Relaxed structures: Al0.1875Ga0.8125N/Al0.9375Ga0.0625N on Al0.1875Ga0.8125N(0001)

Each layer is strained to the substrate's lattice, and an alloy is one quasirandom cell.

Bulk Al0.9375Ga0.0625N, strained in its (0001) plane (Al0.9375Ga0.0625N), relaxed in r2SCAN+rVV10:
{"group": "P3m1", "cell": {"a": 6.334, "c": 9.86}, "sites": [["Al", "1a", 0, 0, 0.1221], ["Al", "1a", 0, 0, 0.622], ["Al", "1c", "2/3", "1/3", 0.3717], ["Al", "3d", 0.0005, 0.5002, 0.6208], ["Al", "3d", 0.0012, 0.5006, 0.1233], ["Al", "3d", 0.1665, 0.333, 0.3722], ["Al", "3d", 0.1666, 0.3333, 0.8722], ["Ga", "1c", "2/3", "1/3", 0.8723], ["N", "1a", 0, 0, 0.3151], ["N", "1a", 0, 0, 0.8157], ["N", "1c", "2/3", "1/3", 0.0713], ["N", "1c", "2/3", "1/3", 0.565], ["N", "3d", 0.0007, 0.5003, 0.316], ["N", "3d", 0.0074, 0.5037, 0.8134], ["N", "3d", 0.1663, 0.3327, 0.5648], ["N", "3d", 0.1667, 0.3334, 0.0655]]}

A superlattice of the two layers (29 Al, 19 Ga and 48 N atoms), relaxed in r2SCAN:
96
Lattice="6.334 0 0 -3.167 5.4854 0 0 0 30.2296" pbc="T T T"
N 3.167 3.616 0.645
N 1.585 0.954 0.676
N 4.749 0.954 0.676
N 0 3.619 0.657
Al 0 1.827 1.261
Al 3.167 1.831 1.268
Ga -1.587 4.569 1.275
Ga 1.587 4.569 1.275
N 0 1.828 3.157
N 3.167 1.87 3.176
N -1.619 4.55 3.236
N 1.619 4.55 3.236
Ga 1.585 0.921 3.814
Ga 4.749 0.921 3.814
Al 3.167 3.649 3.825
Ga 0 3.65 3.827
N 3.167 3.653 5.731
N 1.583 0.916 5.778
N 4.751 0.916 5.778
N 0 3.653 5.789
Ga 0 1.826 6.417
Ga 3.167 1.833 6.404
Ga -1.59 4.569 6.402
Ga 1.59 4.569 6.402
N 0 1.825 8.379
N 3.167 1.828 8.367
N -1.586 4.573 8.372
N 1.586 4.573 8.372
Ga 1.586 0.916 9.014
Ga 4.748 0.916 9.014
Ga 0 3.657 9.004
Ga 3.167 3.654 9.005
N 1.587 0.953 10.992
N 4.747 0.953 10.992
N 0 3.619 10.97
N 3.167 3.615 10.965
Al 0 1.826 11.564
Al 3.167 1.829 11.577
Ga -1.586 4.57 11.58
Ga 1.586 4.57 11.58
N 0 1.828 13.462
N 3.167 1.871 13.485
N -1.619 4.55 13.544
N 1.619 4.55 13.544
Ga 1.584 0.921 14.127
Ga 4.75 0.921 14.127
Ga 0 3.65 14.138
Al 3.167 3.649 14.135
N 3.167 3.652 16.045
N 1.583 0.917 16.095
N 4.751 0.917 16.095
N 0 3.653 16.101
Al 3.167 1.834 16.646
Al -1.59 4.567 16.641
Al 1.59 4.567 16.641
Al 0 1.827 16.656
N 0 1.827 18.545
N 3.167 1.831 18.542
N -1.587 4.57 18.539
N 1.587 4.57 18.539
Al 1.583 0.914 19.11
Al 4.751 0.914 19.11
Al 0 3.657 19.107
Al 3.167 3.657 19.115
N 1.582 0.915 21.003
N 4.752 0.915 21.003
N 0 3.656 21.002
N 3.167 3.657 21.01
Al 0 1.829 21.578
Al 3.167 1.826 21.572
Al -1.581 4.573 21.572
Al 1.581 4.573 21.572
N 0 1.829 23.481
N 3.167 1.788 23.464
N -1.548 4.592 23.464
N 1.548 4.592 23.464
Al 1.583 0.915 24.054
Al 4.751 0.915 24.054
Al 0 3.657 24.056
Ga 3.167 3.658 24.061
N 1.583 0.915 25.953
N 4.751 0.915 25.953
N 0 3.658 25.957
N 3.167 3.658 26.016
Al 0 1.828 26.528
Al 3.167 1.821 26.537
Al -1.577 4.577 26.541
Al 1.577 4.577 26.541
N 0 1.827 28.426
N 3.167 1.822 28.428
N -1.58 4.577 28.435
N 1.58 4.577 28.435
Al 1.584 0.918 29.007
Al 4.75 0.918 29.007
Al 0 3.656 28.998
Al 3.167 3.655 28.986

A superlattice of the two layers (27 Al, 21 Ga and 48 N atoms), relaxed in r2SCAN:
96
Lattice="6.334 0 0 -3.167 5.4854 0 0 0 30.2296" pbc="T T T"
N 0 1.829 0.623
N 3.167 1.87 0.64
N -1.618 4.551 0.64
N 1.618 4.551 0.64
Ga 1.585 0.914 1.26
Ga 4.749 0.914 1.26
Ga 0 3.659 1.262
Al 3.167 3.658 1.255
N 1.583 0.914 3.217
N 4.751 0.914 3.217
N 0 3.658 3.222
N 3.167 3.659 3.162
Ga 0 1.828 3.847
Ga 3.167 1.836 3.834
Ga -1.59 4.569 3.84
Ga 1.59 4.569 3.84
N 0 1.827 5.806
N 3.167 1.83 5.794
N -1.586 4.573 5.805
N 1.586 4.573 5.805
Ga 1.586 0.918 6.439
Ga 4.748 0.918 6.439
Ga 0 3.657 6.432
Ga 3.167 3.654 6.434
N 1.586 0.953 8.413
N 4.748 0.953 8.413
N 0 3.619 8.394
N 3.167 3.615 8.388
Al 0 1.826 8.985
Al 3.167 1.829 8.996
Ga -1.586 4.57 9
Ga 1.586 4.57 9
N 0 1.827 10.879
N 3.167 1.869 10.9
N -1.619 4.55 10.959
N 1.619 4.55 10.959
Ga 1.585 0.92 11.537
Ga 4.749 0.92 11.537
Ga 0 3.65 11.547
Al 3.167 3.649 11.545
N 3.167 3.652 13.447
N 1.584 0.916 13.497
N 4.75 0.916 13.497
N 0 3.653 13.504
Ga 0 1.826 14.134
Ga 3.167 1.834 14.126
Ga -1.59 4.567 14.118
Ga 1.59 4.567 14.118
N 0 1.827 16.096
N 3.167 1.831 16.094
N -1.587 4.569 16.09
N 1.587 4.569 16.09
Al 1.583 0.913 16.648
Al 4.751 0.913 16.648
Al 0 3.656 16.646
Al 3.167 3.657 16.655
N 1.582 0.915 18.54
N 4.752 0.915 18.54
N 0 3.655 18.538
N 3.167 3.657 18.549
Al 0 1.828 19.112
Al 3.167 1.824 19.107
Al -1.58 4.573 19.107
Al 1.58 4.573 19.107
N 0 1.829 21.012
N 3.167 1.787 20.996
N -1.548 4.592 20.995
N 1.548 4.592 20.995
Al 1.583 0.915 21.583
Al 4.751 0.915 21.583
Al 0 3.656 21.583
Ga 3.167 3.657 21.589
N 1.583 0.915 23.479
N 4.751 0.915 23.479
N 0 3.657 23.479
N 3.167 3.657 23.539
Al 0 1.829 24.051
Al 3.167 1.821 24.061
Al -1.577 4.575 24.06
Al 1.577 4.575 24.06
N 0 1.829 25.947
N -1.58 4.573 25.95
N 1.58 4.573 25.95
N 3.167 1.825 25.95
Al 1.584 0.914 26.519
Al 4.75 0.914 26.519
Al 0 3.658 26.518
Al 3.167 3.657 26.507
N 1.585 0.914 28.409
N 4.749 0.914 28.409
N 0 3.659 28.409
N 3.167 3.658 28.398
Al 0 1.829 28.968
Al 3.167 1.833 28.974
Al -1.587 4.57 28.974
Al 1.587 4.57 28.974
